Relaxed surfaces of GaBO3 (R-3c)

Miller indices refer to the conventional cell with roughly a = 4.6 Å, c = 14.2 Å. A slab's termination, or an adsorbate's site, needn't be the most stable one. Unless it was free, the lattice is the bulk crystal's, which may come from another functional.

A (10-14) slab (6 B, 6 Ga and 18 O atoms), relaxed in r2SCAN:
30
Lattice="4.5722 0 0 0 7.0903 0 0 0 20.8173" pbc="T T F"
O 0.794 1.41 6.969
O 3.779 4.955 6.969
O 3.249 2.328 7.635
O 1.324 5.873 7.635
B 0.078 2.316 7.656
B 4.494 5.861 7.656
Ga 2.208 0.586 7.855
Ga 2.364 4.131 7.855
O 0.726 3.256 8.498
O 3.846 6.801 8.498
O 1.585 0.856 9.664
O 2.988 4.401 9.664
Ga 0 0 10.409
B 2.281 1.773 10.409
O 3.653 1.773 10.409
Ga 0 3.545 10.409
O 0.919 5.318 10.409
B 2.291 5.318 10.409
O 1.585 2.689 11.153
O 2.988 6.234 11.153
O 0.726 0.29 12.32
O 3.846 3.835 12.32
Ga 2.208 2.959 12.963
Ga 2.364 6.504 12.963
B 0.078 1.229 13.162
O 3.249 1.217 13.182
O 1.324 4.762 13.182
B 4.494 4.774 13.162
O 0.794 2.136 13.849
O 3.779 5.681 13.849

A (10-14) slab with H2O added as an adsorbate (12 B, 12 Ga, 2 H and 37 O atoms), relaxed in r2SCAN with the first 36 atoms held:
63
Lattice="4.5722 7.0903 0 -4.5722 7.0903 0 0 0 20.8173" pbc="T T F"
O 0.794 1.41 5.719
O -0.794 4.955 5.719
O 0.794 8.5 5.719
O -0.794 12.045 5.719
O -1.324 2.328 6.385
B 0.078 2.316 6.406
O -3.249 5.873 6.385
B -0.078 5.861 6.406
O 1.324 5.873 6.385
O -1.324 9.418 6.385
B 0.078 9.406 6.406
B -0.078 12.951 6.406
Ga -2.208 4.131 6.605
Ga 2.364 4.131 6.605
Ga -2.364 7.676 6.605
Ga 2.208 7.676 6.605
O 0.726 3.256 7.248
O -0.726 6.801 7.248
O 3.846 6.801 7.248
O 0.726 10.346 7.248
O -1.585 4.401 8.414
O -2.988 7.947 8.414
O 1.585 7.947 8.414
O -1.585 11.492 8.414
Ga 0 0 9.159
O -0.919 1.773 9.159
Ga 0 3.545 9.159
B -2.281 5.318 9.159
O 0.919 5.318 9.159
B 2.291 5.318 9.159
Ga 0 7.09 9.159
B -2.291 8.863 9.159
O -0.919 8.863 9.159
B 2.281 8.863 9.159
Ga 0 10.635 9.159
O 0.919 12.408 9.159
O 1.589 2.678 9.934
O -1.585 6.231 9.905
O 2.982 6.239 9.899
O 1.582 9.771 9.91
O -0.709 10.953 11.01
O -0.74 3.838 11.08
O -3.881 7.351 11.067
O 0.718 7.38 11.056
Ga -2.221 6.504 11.7
Ga 2.343 6.492 11.688
Ga 2.203 10.038 11.702
B -0.07 11.877 11.841
B 0.039 1.207 11.899
B -0.098 4.784 11.917
O 1.301 4.788 11.938
O -1.339 8.266 11.911
B 0.05 8.288 11.891
O 3.201 8.286 11.919
Ga -2.359 10.052 11.855
O 1.324 11.844 11.934
O 0.732 2.103 12.595
O -0.818 5.684 12.612
O 0.753 9.207 12.61
O -0.796 12.757 12.586
H -0.595 9.952 13.561
O -1.488 10.368 13.657
H -1.333 11.331 13.72

A (10-14) slab with NH3 added as an adsorbate (12 B, 12 Ga, 3 H, 1 N and 36 O atoms), relaxed in r2SCAN with the first 36 atoms held:
64
Lattice="4.5722 7.0903 0 -4.5722 7.0903 0 0 0 20.8173" pbc="T T F"
O 0.794 1.41 5.719
O -0.794 4.955 5.719
O 0.794 8.5 5.719
O -0.794 12.045 5.719
O -1.324 2.328 6.385
B 0.078 2.316 6.406
O -3.249 5.873 6.385
B -0.078 5.861 6.406
O 1.324 5.873 6.385
O -1.324 9.418 6.385
B 0.078 9.406 6.406
B -0.078 12.951 6.406
Ga -2.208 4.131 6.605
Ga 2.364 4.131 6.605
Ga -2.364 7.676 6.605
Ga 2.208 7.676 6.605
O 0.726 3.256 7.248
O -0.726 6.801 7.248
O 3.846 6.801 7.248
O 0.726 10.346 7.248
O -1.585 4.401 8.414
O -2.988 7.947 8.414
O 1.585 7.947 8.414
O -1.585 11.492 8.414
Ga 0 0 9.159
O -0.919 1.773 9.159
Ga 0 3.545 9.159
B -2.281 5.318 9.159
O 0.919 5.318 9.159
B 2.291 5.318 9.159
Ga 0 7.09 9.159
B -2.291 8.863 9.159
O -0.919 8.863 9.159
B 2.281 8.863 9.159
Ga 0 10.635 9.159
O 0.919 12.408 9.159
O 1.588 2.694 9.895
O -1.59 6.223 9.938
O 2.991 6.229 9.906
O 1.584 9.775 9.905
O -3.861 7.405 11.026
O -0.715 10.923 11.049
O -0.695 3.812 11.059
O 0.745 7.383 11.082
Ga 2.377 6.495 11.698
Ga -2.343 10.04 11.68
Ga 2.223 10.049 11.695
B 0.076 1.243 11.86
B -0.036 4.748 11.894
O 1.369 4.742 11.91
Ga -2.228 6.523 11.866
O -1.289 8.346 11.928
B 0.106 8.335 11.913
O 3.252 8.303 11.943
B -0.056 11.833 11.893
O 1.335 11.802 11.925
O 0.797 2.139 12.58
O -0.734 5.632 12.607
O 0.828 9.223 12.624
O -0.771 12.741 12.607
H -3.887 6.403 13.799
N -2.95 6.808 13.763
H -3.002 7.79 14.011
H -2.327 6.308 14.386

A (10-14) slab (12 B, 12 Ga and 36 O atoms), relaxed in HSE06+D4 with the first 36 atoms held:
60
Lattice="4.5722 7.0903 0 -4.5722 7.0903 0 0 0 20.8173" pbc="T T F"
O 0.794 1.41 5.719
O -0.794 4.955 5.719
O 0.794 8.5 5.719
O -0.794 12.045 5.719
O -1.324 2.328 6.385
B 0.078 2.316 6.406
O -3.249 5.873 6.385
B -0.078 5.861 6.406
O 1.324 5.873 6.385
O -1.324 9.418 6.385
B 0.078 9.406 6.406
B -0.078 12.951 6.406
Ga -2.208 4.131 6.605
Ga 2.364 4.131 6.605
Ga -2.364 7.676 6.605
Ga 2.208 7.676 6.605
O 0.726 3.256 7.248
O -0.726 6.801 7.248
O 3.846 6.801 7.248
O 0.726 10.346 7.248
O -1.585 4.401 8.414
O -2.988 7.947 8.414
O 1.585 7.947 8.414
O -1.585 11.492 8.414
Ga 0 0 9.159
O -0.919 1.773 9.159
Ga 0 3.545 9.159
B -2.281 5.318 9.159
O 0.919 5.318 9.159
B 2.291 5.318 9.159
Ga 0 7.09 9.159
B -2.291 8.863 9.159
O -0.919 8.863 9.159
B 2.281 8.863 9.159
Ga 0 10.635 9.159
O 0.919 12.408 9.159
O 1.585 2.689 9.893
O -1.585 6.234 9.893
O 2.987 6.234 9.893
O 1.585 9.779 9.893
O -0.726 3.834 11.055
O -3.846 7.38 11.055
O 0.726 7.38 11.055
O -0.726 10.925 11.055
Ga -2.208 6.506 11.693
Ga 2.364 6.506 11.693
Ga -2.364 10.051 11.693
Ga 2.208 10.051 11.693
B 0.078 1.23 11.888
B -0.078 4.775 11.888
O 1.32 4.763 11.909
O -1.32 8.308 11.909
B 0.078 8.32 11.888
O 3.253 8.308 11.909
B -0.078 11.866 11.888
O 1.32 11.853 11.909
O 0.797 2.133 12.57
O -0.797 5.678 12.57
O 0.797 9.223 12.57
O -0.797 12.768 12.57

A (10-14) slab with H2O added as an adsorbate (12 B, 12 Ga, 2 H and 37 O atoms), relaxed in HSE06+D4 with the first 36 atoms held:
63
Lattice="4.5722 7.0903 0 -4.5722 7.0903 0 0 0 20.8173" pbc="T T F"
O 0.794 1.41 5.719
O -0.794 4.955 5.719
O 0.794 8.5 5.719
O -0.794 12.045 5.719
O -1.324 2.328 6.385
B 0.078 2.316 6.406
O -3.249 5.873 6.385
B -0.078 5.861 6.406
O 1.324 5.873 6.385
O -1.324 9.418 6.385
B 0.078 9.406 6.406
B -0.078 12.951 6.406
Ga -2.208 4.131 6.605
Ga 2.364 4.131 6.605
Ga -2.364 7.676 6.605
Ga 2.208 7.676 6.605
O 0.726 3.256 7.248
O -0.726 6.801 7.248
O 3.846 6.801 7.248
O 0.726 10.346 7.248
O -1.585 4.401 8.414
O -2.988 7.947 8.414
O 1.585 7.947 8.414
O -1.585 11.492 8.414
Ga 0 0 9.159
O -0.919 1.773 9.159
Ga 0 3.545 9.159
B -2.281 5.318 9.159
O 0.919 5.318 9.159
B 2.291 5.318 9.159
Ga 0 7.09 9.159
B -2.291 8.863 9.159
O -0.919 8.863 9.159
B 2.281 8.863 9.159
Ga 0 10.635 9.159
O 0.919 12.408 9.159
O 1.591 2.678 9.925
O -1.586 6.231 9.895
O 2.982 6.24 9.89
O 1.583 9.772 9.9
O 0.718 7.38 11.042
O -0.709 10.954 10.993
O -0.741 3.838 11.064
O -3.882 7.35 11.054
Ga -2.223 6.505 11.679
Ga 2.342 6.489 11.668
Ga 2.201 10.039 11.681
Ga -2.362 10.054 11.827
B -0.07 11.876 11.819
B 0.036 1.207 11.876
B -0.099 4.785 11.893
O 1.295 4.79 11.914
O -1.335 8.265 11.888
B 0.049 8.289 11.868
O 3.204 8.284 11.898
O 1.319 11.844 11.911
O 0.732 2.102 12.564
O -0.823 5.68 12.584
O 0.753 9.207 12.582
O -0.801 12.752 12.559
H -0.6 9.943 13.533
O -1.484 10.368 13.626
H -1.324 11.326 13.693

A (10-14) slab with NH3 added as an adsorbate (12 B, 12 Ga, 3 H, 1 N and 36 O atoms), relaxed in HSE06+D4 with the first 36 atoms held:
64
Lattice="4.5722 7.0903 0 -4.5722 7.0903 0 0 0 20.8173" pbc="T T F"
O 0.794 1.41 5.719
O -0.794 4.955 5.719
O 0.794 8.5 5.719
O -0.794 12.045 5.719
O -1.324 2.328 6.385
B 0.078 2.316 6.406
O -3.249 5.873 6.385
B -0.078 5.861 6.406
O 1.324 5.873 6.385
O -1.324 9.418 6.385
B 0.078 9.406 6.406
B -0.078 12.951 6.406
Ga -2.208 4.131 6.605
Ga 2.364 4.131 6.605
Ga -2.364 7.676 6.605
Ga 2.208 7.676 6.605
O 0.726 3.256 7.248
O -0.726 6.801 7.248
O 3.846 6.801 7.248
O 0.726 10.346 7.248
O -1.585 4.401 8.414
O -2.988 7.947 8.414
O 1.585 7.947 8.414
O -1.585 11.492 8.414
Ga 0 0 9.159
O -0.919 1.773 9.159
Ga 0 3.545 9.159
B -2.281 5.318 9.159
O 0.919 5.318 9.159
B 2.291 5.318 9.159
Ga 0 7.09 9.159
B -2.291 8.863 9.159
O -0.919 8.863 9.159
B 2.281 8.863 9.159
Ga 0 10.635 9.159
O 0.919 12.408 9.159
O 1.589 2.695 9.885
O -1.591 6.222 9.93
O 2.99 6.229 9.896
O 1.585 9.775 9.895
O -0.693 3.811 11.048
O -3.863 7.407 11.007
O -0.715 10.922 11.036
O 0.746 7.383 11.068
Ga 2.379 6.497 11.678
Ga -2.342 10.039 11.66
Ga 2.224 10.05 11.674
B 0.076 1.243 11.836
Ga -2.225 6.523 11.838
B -0.033 4.748 11.875
O 1.368 4.741 11.891
O -1.284 8.348 11.905
B 0.106 8.335 11.891
O 3.255 8.302 11.921
B -0.054 11.833 11.871
O 1.332 11.8 11.899
O 0.8 2.134 12.553
O -0.734 5.63 12.581
O 0.832 9.218 12.598
O -0.77 12.739 12.581
N -2.961 6.807 13.723
H -3.89 6.386 13.751
H -3.033 7.792 13.952
H -2.335 6.329 14.358
